Relaxed structures from a DFT study of S on O's site next to interstitial H in ZnO (P63mc)

They can include metastable forms, forms that only their symmetry keeps from distorting, and reference structures, such as a clean host or a free molecule. Many lattices were held, and may come from another functional. Learned potentials proposed many of the starting structures, and made any amorphous part.

A supercell with the defect (1 H, 69 O, 1 S and 70 Zn atoms, charge +1), relaxed in r2SCAN:
141
Lattice="0 11.2078 -5.2115 8.0885 -8.4059 -5.2115 -8.0885 -8.4059 -5.2115" pbc="T T T"
O 0.012 -9.343 -13.678
O 0.017 -3.738 -13.678
Zn 0.021 -7.481 -13.079
Zn -1.612 -4.644 -13.082
Zn 1.612 -4.67 -13.01
Zn -3.23 -1.862 -13.045
Zn 0.005 -1.873 -13.046
Zn 3.246 -1.885 -13.004
O 0.022 -13.089 -11.068
O -1.565 -10.308 -11.096
O 1.635 -10.276 -11.056
O 0.012 -7.494 -11.102
O -1.629 -4.638 -11.105
O -0.005 -1.87 -11.069
O -3.236 -1.842 -11.068
O -4.848 0.946 -11.071
O -1.616 0.943 -11.09
O 1.626 0.925 -11.051
O 3.222 -7.466 -11.042
O 1.593 -4.68 -11.038
O 3.237 -1.884 -11.033
O 4.853 0.927 -11.019
Zn -1.61 -6.527 -10.636
Zn 0.01 -14.947 -10.438
Zn -1.595 -12.171 -10.439
Zn 1.626 -12.139 -10.443
Zn 0.018 -9.345 -10.432
Zn 1.599 -6.547 -10.411
Zn 3.225 -3.76 -10.427
Zn -3.222 -3.704 -10.427
Zn -0.016 -3.73 -10.417
Zn -4.852 -0.93 -10.422
Zn -1.612 -0.931 -10.443
Zn 1.611 -0.949 -10.445
Zn 4.847 -0.943 -10.406
Zn -3.225 1.788 -10.395
Zn 0.002 1.827 -10.401
Zn -6.462 1.875 -10.427
Zn 3.233 1.865 -10.414
Zn 6.466 1.865 -10.398
O -3.288 -9.524 -8.577
Zn -3.569 -7.668 -8.629
O -5.03 -6.488 -8.565
O -1.608 -12.154 -8.466
O 1.64 -12.185 -8.465
O 0.05 -9.42 -8.456
O 3.218 -3.764 -8.455
O 6.469 -3.746 -8.464
O -3.275 -3.647 -8.452
O -4.876 -0.89 -8.455
O -1.626 -0.911 -8.464
O 1.618 -0.919 -8.475
O -6.468 1.887 -8.46
O 4.862 4.685 -8.475
O 3.248 -9.351 -8.434
O 1.668 -6.555 -8.434
O 4.863 -6.533 -8.445
O -6.473 -3.725 -8.446
O 0.015 -3.672 -8.439
O 4.846 -0.951 -8.419
O -3.243 1.876 -8.443
O -0.025 1.867 -8.438
O 3.226 1.88 -8.426
O 6.451 1.858 -8.406
O -4.848 4.658 -8.43
O -1.595 4.69 -8.39
O 1.614 4.667 -8.431
S -1.673 -6.559 -8.324
Zn -1.609 -10.282 -7.856
Zn 3.202 -1.897 -7.87
Zn 6.496 -1.884 -7.868
Zn 1.596 0.935 -7.854
Zn 3.255 3.767 -7.85
Zn -4.908 -10.353 -7.822
Zn 1.668 -10.341 -7.815
Zn 4.859 -10.275 -7.786
Zn 3.283 -7.487 -7.811
Zn -4.847 -4.655 -7.84
Zn 1.593 -4.681 -7.817
Zn 4.851 -4.663 -7.835
Zn -6.463 -1.862 -7.819
Zn -3.265 -1.788 -7.81
Zn 0.003 -1.805 -7.815
Zn -1.635 0.939 -7.8
Zn 4.823 0.915 -7.829
Zn -4.866 0.962 -7.799
Zn -3.217 3.741 -7.815
Zn 0.015 3.722 -7.794
Zn 1.606 6.523 -7.8
Zn -1.614 6.566 -7.788
Zn 0.213 -7.629 -7.713
Zn -1.639 -4.391 -7.698
H -2.963 -7.306 -6.58
O -6.45 -7.47 -5.857
O -4.832 -4.67 -5.864
O 4.86 -4.664 -5.857
O 3.173 -1.914 -5.892
O 1.55 0.919 -5.881
O 3.24 3.805 -5.872
O 0.062 -7.5 -5.757
O 3.261 -7.482 -5.834
O 6.484 -7.485 -5.83
O 1.597 -4.683 -5.842
O -3.243 -1.853 -5.837
O -0.015 -1.845 -5.842
O -1.647 0.931 -5.835
O 4.772 0.889 -5.794
O -3.239 3.734 -5.843
O 0.009 3.735 -5.826
O -1.621 6.545 -5.818
O 1.619 6.555 -5.834
O 0.001 9.359 -5.825
O -1.606 -4.592 -5.744
O -3.179 -7.439 -5.637
Zn 4.849 -1.093 -5.397
Zn 3.103 1.952 -5.381
Zn -4.915 -6.486 -5.171
Zn 1.676 -6.531 -5.183
Zn 4.873 -6.528 -5.234
Zn 3.227 -3.77 -5.227
Zn -3.264 -3.701 -5.165
Zn 0.045 -3.683 -5.166
Zn -4.856 -0.922 -5.198
Zn -1.631 -0.927 -5.194
Zn 1.609 -0.93 -5.223
Zn -3.252 1.874 -5.205
Zn -0.043 1.87 -5.21
Zn -1.62 4.668 -5.227
Zn 1.607 4.698 -5.204
Zn 0.002 7.483 -5.226
Zn -1.441 -6.434 -5.117
O 3.218 -3.786 -3.256
O -3.242 -3.733 -3.199
O 0.008 -3.719 -3.2
O -1.623 -0.938 -3.221
O 1.617 -0.934 -3.246
O -0.047 1.874 -3.24
Zn -0.007 -1.851 -2.587
Zn -1.636 0.927 -2.594
Zn 1.531 0.925 -2.61
Zn 0 3.742 -2.622
